Relaxed structures: amorphous Hf70Ti23Si7 oxide

A learned potential made each cell by melting and quenching, and DFT then relaxed it at 0 K.

A cell of the glass, with its volume free (Hf23O66Si2Ti8), relaxed in r2SCAN+rVV10:
99
Lattice="10.3794 0 0 0 10.3794 0 0 0 10.3794" pbc="T T T"
O 5.907 4.393 0.239
O 7.917 6.765 0.32
O 9.757 8.803 0.403
O 5.511 10.232 0.358
O 0.465 0.643 0.5
O 2.134 6.631 0.458
O 4.167 8.074 0.535
Hf 7.148 2.729 0.624
O 3.509 4.736 0.799
Hf 6.204 8.03 0.872
O 1.32 3.466 1.038
O 10.117 5.461 1.149
Hf 8.955 0.229 1.237
O 9.136 2.536 1.175
Hf 1.854 1.601 1.498
O 4.968 2.455 1.509
Ti 9.424 7.18 1.494
O 3.267 10.349 1.721
Hf 2.565 8.297 1.855
O 7.919 8.888 1.944
Hf 1.749 5.267 2.011
O 6.042 6.243 2.018
O 7.164 1.131 2.065
Hf 4.904 4.421 2.186
Hf 5.204 0.491 2.444
O 0.73 7.404 2.397
O 7.104 3.667 2.646
O 5.562 8.915 2.708
O 3.249 6.626 2.934
O 9.6 0.658 3.136
O 3.058 3.843 3.088
O 8.624 6.826 3.146
O 1.728 1.661 3.517
Hf 7.229 5.48 3.642
O 1.735 9.208 3.595
Hf 8.13 2.018 3.692
O 0.901 5.469 4.023
Hf 7.394 8.662 4.027
O 4.468 1.256 4.139
O 9.485 3.365 4.123
O 5.334 4.777 4.16
O 6.876 0.205 4.404
O 6.231 7.112 4.493
Hf 0.75 0.252 4.561
Hf 0.832 7.507 4.551
O 9.476 8.782 4.643
Hf 3.068 2.73 4.778
Hf 4.284 6.45 4.775
O 2.704 7.572 5.432
Hf 10.356 4.424 5.474
O 8.13 5.279 5.462
O 7.321 2.36 5.568
O 3.269 4.758 5.656
O 9.535 0.875 5.817
O 2.438 0.752 5.936
Hf 5.548 0.842 5.964
O 1.295 2.998 6.028
O 4.86 9.211 6.047
O 4.661 2.662 6.103
O 0.896 9.109 6.124
O 0.196 6.379 6.35
O 7.493 8.504 6.287
O 5.005 6.292 6.704
Hf 2.91 9.128 6.789
Hf 9.297 9.207 6.785
Ti 8.489 1.885 6.885
Ti 4.441 4.375 7.021
Si 7.698 4.851 6.967
O 8.956 3.744 7.14
O 7.218 0.63 7.317
O 6.32 4.154 7.42
Hf 5.984 7.87 7.547
Ti 1.801 1.894 7.648
O 7.666 6.207 7.899
O 3.232 2.898 8.01
Si 0.574 6.631 7.955
O 4.769 0.38 8.079
O 2.117 7.122 8.085
O 9.71 0.148 8.251
O 10.11 8.022 8.291
O 2.033 10.364 8.335
O 4.047 8.401 8.424
O 0.527 2.536 8.713
O 3.841 5.043 8.706
O 0.233 5.342 8.816
Ti 6.426 0.393 9.092
O 6.833 8.893 9.107
O 5.869 2.232 9.413
Ti 0.42 9.593 9.444
Ti 3.441 6.726 9.508
O 5.579 6.72 9.461
O 8.164 4.044 9.694
Ti 7.051 5.584 9.652
Hf 3.644 10.018 9.816
Hf 4.169 3.267 9.863
O 7.937 0.966 10.009
Hf 10.132 3.831 10.133
O 3.039 1.617 10.219
O 1.951 9.012 10.36

A cell of the glass, with its volume free (Hf23O66Si3Ti7), relaxed in r2SCAN+rVV10:
99
Lattice="10.7461 0 0 0 10.7461 0 0 0 10.7461" pbc="T T T"
O 6.688 0.656 0.313
O 6.164 8.368 0.279
Hf 4.184 0.613 0.611
Ti 1.759 9.636 0.636
O 2.219 0.586 0.739
O 4.54 2.655 0.68
O 0.06 6.753 0.754
O 8.577 8.631 0.919
Hf 8.045 2.38 1.144
Hf 10.46 4.736 1.363
O 4.336 6.388 1.362
Ti 4.523 8.267 1.446
Hf 7.04 9.857 1.458
O 5.032 10.032 1.835
O 0.464 9.398 1.904
O 2.777 8.66 2.061
O 8.539 0.583 2.211
Hf 9.913 7.902 2.225
O 6.492 2.833 2.325
Si 4.889 2.865 2.317
O 9.196 3.444 2.435
O 1.159 4.236 2.563
O 4.182 1.462 2.758
O 9.508 5.984 2.764
O 4.163 4.105 3.095
O 5.425 7.898 3.123
O 6.782 5.348 3.463
O 6.909 10.031 3.496
Ti 1.764 9.256 3.563
O 9.244 9.221 3.71
Si 8.424 10.634 3.682
O 1.994 0.237 3.779
Hf 4.997 5.982 3.888
Hf 8.484 4.631 4.028
Hf 2.244 4.282 4.144
O 2.974 6.175 4.22
O 0.477 7.885 4.181
Hf 3.689 0.842 4.715
Ti 6.06 8.795 4.789
O 8.538 0.855 4.9
O 2.893 8.792 4.869
O 5.123 2.215 5.124
O 2.505 2.545 5.19
O 10.077 3.65 5.223
Ti 9.492 8.094 5.439
O 7.591 3.364 5.525
O 8.878 6.04 5.451
O 5.259 10.294 5.541
O 5.235 7.286 5.551
O 7.59 8.435 5.55
O 1.309 5.208 5.701
O 5.062 4.886 5.771
Hf 1.91 7.242 5.778
Hf 9.33 2.063 6.159
Ti 5.949 3.263 6.237
O 0.339 1.054 6.322
O 9.821 9.533 6.36
O 10.742 7.182 6.564
Hf 10.276 5.167 6.66
O 3.336 0.596 6.816
Hf 1.934 2.009 7.119
Hf 5.133 6.344 7.334
O 3.008 6.431 7.426
O 1.692 8.911 7.376
O 6.217 1.743 7.607
Hf 5.065 10.573 7.567
O 0.717 3.569 7.735
O 4.559 8.691 7.76
O 9.157 1.115 7.972
O 8.961 3.812 7.972
Hf 0.118 10.122 7.952
O 3.248 3.287 8.136
O 5.858 4.395 8.082
O 6.977 6.714 8.218
O 0.08 5.788 8.585
O 6.871 9.931 8.634
O 0.938 1.141 8.818
Hf 2.915 8.171 8.867
O 9.51 8.726 8.933
Hf 1.975 4.839 8.972
Hf 7.506 1.04 9.114
Hf 10.309 2.685 9.33
Hf 7.666 4.854 9.299
O 4.52 0.983 9.364
Hf 4.874 3.057 9.384
O 4.567 6.849 9.425
Hf 7.606 8.124 9.521
Ti 10.633 7.24 9.685
O 1.891 6.72 9.815
O 1.014 9.083 9.775
O 6.941 2.863 9.928
O 8.776 6.489 9.937
O 3.684 4.625 10.17
O 9.144 1.385 10.416
O 0.87 3.877 10.406
O 3.565 9.266 10.553
O 9.063 3.939 10.702
O 6.193 5.172 10.666
Si 4.716 5.801 10.651

A cell of the glass, with its volume free (Hf24O68Si2Ti8), relaxed in r2SCAN+rVV10:
102
Lattice="10.7074 0 0 0 10.7074 0 0 0 10.7074" pbc="T T T"
Hf 7.789 0.903 0.074
O 5.96 1.929 0.223
Hf 9.677 4.474 0.233
O 8.752 9.726 0.251
O 4.012 10.414 0.28
O 0.472 3.089 0.369
O 7.059 7.685 0.397
Ti 5.76 9.061 0.413
Hf 6.433 3.943 0.483
O 2.655 1.861 0.601
O 8.024 5.377 1.027
O 10.404 8.023 1.03
O 2.84 5.36 1.323
O 2.253 8.981 1.32
O 0.518 0.185 1.359
O 5.413 5.634 1.402
O 6.619 10.391 1.425
O 0.258 5.318 1.614
Hf 1.411 7.045 1.596
Hf 2.588 0.224 1.935
O 8.801 0.996 1.889
Hf 1.962 3.498 1.887
O 4.95 8.61 1.932
Hf 9.679 9.736 2.019
Ti 7.135 6.671 2.113
O 6.98 3.108 2.318
O 3.99 3.475 2.545
O 8.177 8.135 2.575
O 9.794 3.508 2.823
O 4.355 0.697 3
O 1.69 1.861 3.142
O 2.783 7.164 3.108
Ti 8.517 2.336 3.203
Hf 4.115 5.497 3.232
Hf 5.766 9.946 3.202
O 5.789 6.953 3.527
Hf 5.431 2.544 3.636
O 8.185 5.82 3.615
O 10.689 7.096 3.612
O 1.87 4.64 3.652
O 1.8 10.066 3.702
O 6.872 0.87 3.826
Hf 10.65 5.103 3.782
O 5.682 4.553 4.147
O 9.447 9.614 4.15
Ti 2.745 8.592 4.295
O 9.652 1.294 4.541
Hf 8.881 7.623 4.516
O 7.036 9.072 4.733
O 4.482 9.164 4.701
Hf 0.973 0.994 4.829
O 7.674 2.885 4.897
Hf 8.103 0.122 5.229
Ti 5.599 7.615 5.242
Hf 7.415 4.785 5.326
O 3.996 6.567 5.289
O 4.67 2.535 5.444
O 9.649 5.161 5.536
O 7.287 6.879 5.834
O 1.965 8.339 5.79
O 0.918 2.629 5.922
O 2.619 0.476 6.144
O 9.836 7.726 6.411
O 6.24 0.15 6.496
Hf 4.511 1.12 6.715
O 0.317 10.226 6.749
O 5.811 5.003 6.755
O 1.372 6.003 6.932
Hf 2.974 7.061 7.026
O 8.499 9.884 7.06
O 5.299 7.957 7.181
Si 9.954 9.103 7.272
Si 1.3 2.936 7.459
O 2.879 3.323 7.525
O 8.185 5.068 7.509
Hf 10.239 5.685 7.471
Hf 6.616 9.363 7.842
Ti 1.974 10.399 7.801
Ti 6.853 6.149 7.919
O 0.2 3.916 8.136
Hf 4.617 4.086 8.068
O 2.572 8.663 8.226
O 5.297 2.212 8.269
O 3.732 0.282 8.433
O 1.28 1.562 8.377
O 3.649 5.825 8.504
O 7.656 7.747 8.545
O 10.185 8.65 8.786
O 6.124 5.321 9.415
O 6.461 10.298 9.543
O 9.389 1.046 9.581
O 9.787 5.971 9.583
O 1.569 10.261 9.718
Hf 4.263 1.525 10.031
O 4.55 7.988 10.033
O 4.357 3.815 10.177
Hf 9.02 7.87 10.218
Ti 2.824 8.919 10.212
Hf 0.454 1.216 10.268
O 2.213 7.11 10.416
O 8.188 3.126 10.549
Hf 4.038 6.007 10.475

A cell of the glass, with its volume free (Hf23O66Si2Ti8), relaxed in r2SCAN+rVV10:
99
Lattice="10.6831 0 0 0 10.6831 0 0 0 10.6831" pbc="T T T"
O 0.943 4.55 0.113
O 10.585 2.221 0.221
O 7.128 6.615 0.16
O 6.741 0.835 0.351
Hf 5.448 7.872 0.4
Hf 9.737 4.147 0.598
Hf 1.836 2.718 0.684
Hf 4.761 4.304 0.728
O 4.154 6.286 0.677
Hf 8.983 0.754 0.785
O 0.872 7.609 0.758
Hf 2.129 6.045 0.876
O 0.071 10.079 0.939
Hf 4.706 0.442 0.964
O 9.285 5.977 1.407
O 4.872 2.41 1.504
O 8.269 9.632 1.548
O 8.506 2.67 1.606
O 2.919 4.195 1.676
Hf 9.81 8.224 1.73
O 5.172 9.365 1.663
O 6.399 4.423 1.91
O 1.337 1.814 2.392
Hf 7.536 6.061 2.435
O 6.053 7.343 2.373
O 2.921 10.409 2.371
Ti 0.875 10.59 2.525
O 0.101 4.163 2.59
Hf 6.664 2.47 2.725
O 9.827 0.64 2.833
O 2.068 6.402 2.847
O 6.169 0.581 2.864
Hf 6.78 9.252 3.029
O 8.418 7.752 3.141
O 0.246 8.888 3.321
Hf 10.213 2.472 3.448
Hf 1.531 4.949 3.986
O 8.298 2.512 4.147
Ti 3.26 10.114 4.147
O 4.741 8.943 4.247
O 7.922 5.29 4.305
O 1.568 0.447 4.534
O 5.852 3.134 4.495
O 4.653 5.592 4.53
O 2.93 3.543 4.724
O 10.552 6.068 4.69
O 7.29 9.605 4.892
O 2.329 8.691 4.963
O 0.506 3.02 5.08
O 3.986 0.807 5.194
Hf 3.976 7.365 5.232
Si 9.049 5.915 5.281
Ti 4.59 4.093 5.431
Hf 0.36 8.224 5.376
O 2.235 6.138 5.527
Hf 2.092 1.906 5.774
O 8.899 7.427 5.847
Hf 7.555 3.08 5.888
O 10.318 9.857 6.117
O 5.812 7.19 6.321
O 6.643 1.395 6.426
O 8.952 4.775 6.489
Hf 7.323 8.585 6.477
Ti 4.981 0.862 6.78
O 6.161 4.22 6.838
O 3.875 2.573 6.882
O 9.119 2.292 7.109
O 3.397 7.792 7.156
O 0.652 7.508 7.428
O 5.617 9.796 7.434
O 3.972 5.074 7.465
Hf 9.803 0.373 7.624
O 1.088 1.443 7.583
O 0.961 4.366 7.627
Hf 2.112 6.004 7.562
O 3.305 0.03 7.671
O 8.147 9.883 7.735
Ti 9.948 3.856 7.79
Hf 5.851 5.959 7.978
O 7.643 6.952 8.245
Ti 4.066 8.978 8.392
Ti 4.565 3.303 8.528
O 5.418 1.65 8.667
Ti 2.008 0.304 8.933
O 0.328 10.096 8.91
O 4.963 7.416 9.097
Hf 6.797 0.068 9.158
O 9.205 4.319 9.334
Hf 0.729 8.134 9.438
O 2.505 9.177 9.446
O 8.741 0.786 9.466
O 5.689 4.497 9.512
O 2.066 6.561 9.475
Si 7.936 7.527 9.736
O 3.422 3.416 9.902
O 4.867 9.952 9.949
O 7.053 8.872 9.958
O 9.46 7.861 10.079
O 2.699 1.029 10.508

A cell of the glass, with its volume free (Hf23O66Si3Ti7), relaxed in r2SCAN+rVV10:
99
Lattice="10.5898 0 0 0 10.5898 0 0 0 10.5898" pbc="T T T"
Hf 1.072 8.525 0.011
Hf 7.091 2.326 0.38
O 2.228 2.232 0.524
O 4.444 6.489 0.647
O 8.313 8.928 0.642
O 10.179 7.299 0.852
Ti 2.722 5.653 1.047
Hf 4.256 8.507 1.046
O 8.238 3.789 1.239
O 10.543 1.793 1.369
O 6.085 9.777 1.443
O 2.321 7.494 1.521
Hf 1.809 0.632 1.682
O 5.607 2.253 1.688
O 8.121 1.157 1.753
O 3.586 10.303 1.785
O 0.822 9.315 2.118
O 1.318 5.37 2.375
O 6.368 5.439 2.437
Si 9.455 1.742 2.555
Hf 8.102 9.66 2.621
Hf 0.402 7.168 2.726
O 3.586 4.918 2.757
O 4.745 7.694 2.849
Ti 8.269 4.5 2.859
Hf 5.112 0.415 2.988
Hf 5.162 3.701 3.012
O 9.224 6.057 2.981
O 7.336 7.835 3.105
Si 6.045 6.866 3.195
O 9.683 3.144 3.387
O 9.553 0.398 3.479
O 1.531 0.892 3.59
O 4.148 2.086 3.715
O 6.991 3.297 3.725
O 9.559 8.491 3.705
O 6.889 10.521 3.947
Ti 2.233 5.076 4.182
Hf 0.572 9.879 4.178
O 1.389 7.996 4.458
O 4.523 10.042 4.552
O 0.528 5.605 4.832
O 6.304 6.448 4.773
Hf 8.495 7.012 4.828
O 1.964 3.489 4.995
O 8.451 4.928 5.032
O 4.954 4.16 5.189
Hf 10.266 3.636 5.441
O 8.581 2.342 5.524
O 3.021 6.141 5.511
Hf 3.641 2.355 5.686
Hf 6.992 3.588 5.762
Hf 6.036 9.9 5.819
O 7.666 8.521 5.915
O 2.704 0.702 6.045
O 5.604 1.6 6
O 10.473 9.992 6.079
Ti 1.24 7.137 6.229
Hf 4.956 6.09 6.272
O 9.919 7.413 6.343
O 5.048 8.098 6.428
O 0.291 2.031 6.595
O 7.728 0.158 7.057
O 9.368 4.045 7.231
O 2.103 8.638 7.241
Hf 1.307 0.285 7.28
O 6.6 5.191 7.254
Hf 9.051 9.129 7.339
Hf 8.954 1.757 7.428
O 1.221 5.837 7.555
O 7.161 2.777 7.694
O 4.028 2.876 7.686
O 4.995 10.245 7.722
Hf 5.592 1.535 8.119
O 4.314 6.451 8.229
Hf 3.996 8.534 8.164
O 10.065 0.386 8.474
O 1.989 1.44 8.729
Hf 8.106 4.513 8.729
O 7.804 8.579 8.853
Si 0.765 5.313 9.025
O 10.275 8.279 9.052
O 1.024 3.738 9.297
O 9.751 5.667 9.305
O 8.977 2.648 9.492
Ti 3.195 2.71 9.581
O 6.969 0.717 9.664
Hf 5.34 5.614 9.738
O 6.374 3.845 9.82
O 7.364 6.209 9.837
O 4.607 1.684 9.88
Hf 0.316 1.866 9.931
O 5.401 8.477 9.863
O 2.956 8.77 9.929
Ti 8.927 7.389 10.044
O 1.612 6.185 10.125
Ti 6.888 9.544 10.195
O 3.687 4.411 10.32
O 0.927 10.507 10.518

A cell of the glass, with its volume free (Hf24O68Si2Ti8), relaxed in r2SCAN+rVV10:
102
Lattice="10.8642 0 0 0 10.8642 0 0 0 10.8642" pbc="T T T"
O 0.029 0.918 0.091
O 0.509 6.818 0.104
Ti 8.056 8.779 0.126
O 1.539 9.389 0.421
O 4.033 4.818 0.463
O 3.303 7.69 0.522
Ti 10.714 10.07 0.482
Hf 9.434 2.212 0.602
Hf 9.847 5.592 0.768
O 8.79 7.361 1.085
O 4.674 2.009 1.162
O 8.863 10.348 1.239
O 7.566 2.502 1.41
Hf 4.89 8.607 1.506
Ti 6.148 1.156 1.633
O 6.92 8.748 1.707
Hf 1.562 7.633 1.75
O 8.061 5.109 1.879
O 5.43 6.608 1.898
Si 4.345 5.345 1.952
O 0.083 9.087 2.224
O 5.038 10.574 2.22
O 10.297 2.825 2.29
O 0.187 5.812 2.364
O 2.961 5.873 2.627
Hf 7.452 6.928 2.679
O 3.272 8.914 2.769
O 1.737 1.04 2.851
O 5.136 4.251 2.881
Hf 7.081 3.704 3.029
Hf 9.366 9.738 3.222
Hf 3.353 0.177 3.444
O 6.473 1.73 3.474
O 9.532 0.801 3.837
O 2.198 3.498 3.807
O 8.813 7.879 3.789
Hf 0.381 2.084 3.86
O 1.52 7.385 3.897
Hf 1.28 5.359 3.961
O 5.989 7.659 4.242
O 7.444 5.492 4.33
O 7.479 10.152 4.346
O 8.313 3.107 4.583
O 2.149 10.118 4.747
Hf 3.082 8.267 4.767
O 3.986 1.46 4.932
Hf 7.82 1.204 4.996
O 0.063 3.943 4.976
O 10.351 9.471 5.051
O 4.67 9.843 5.071
Hf 3.611 3.45 5.22
Ti 6.457 9.068 5.336
O 10.213 6.266 5.512
Hf 8.993 4.662 5.639
O 5.244 4.411 5.683
Ti 9.523 7.948 5.751
O 0.362 1.283 5.912
O 2.321 5.235 5.855
Hf 6.081 6.156 5.867
O 4.209 7.041 5.985
O 7.706 7.902 6.161
O 6.272 1.342 6.343
O 1.933 8.275 6.393
Hf 0.934 10.108 6.393
Ti 4.695 0.331 6.46
O 8.596 0.63 6.877
O 2.69 2.904 6.91
Hf 0.932 4.112 7.027
O 7.645 5.179 7.031
O 2.948 0.09 7.112
O 9.772 3.532 7.15
O 6.042 9.765 7.167
O 10.285 8.467 7.359
Hf 2.8 6.799 7.56
O 6.085 6.889 7.85
Hf 10.081 1.626 7.88
O 0.875 5.833 7.993
O 0.667 0.2 8.249
Hf 7.106 0.563 8.403
O 5.051 0.982 8.409
Hf 2.34 1.521 8.425
O 4.085 8.312 8.374
O 0.814 2.793 8.601
O 3.624 5.386 8.725
Ti 5.872 8.501 8.833
O 1.737 8.043 8.896
Hf 7.271 5.72 8.97
Hf 10.732 7.355 9.042
O 8.649 1.572 9.317
O 7.41 9.656 9.29
O 9.153 6.145 9.531
O 3.712 2.889 9.58
O 5.957 4.375 9.597
Si 4.329 4.421 9.791
O 3.042 0.369 10.02
Hf 3.015 9.125 9.951
O 6.812 7.409 10.135
O 9.816 8.966 10.129
Ti 4.6 1.34 10.252
O 5.017 9.362 10.475
O 6.363 0.836 10.603
O 9.804 3.888 10.648
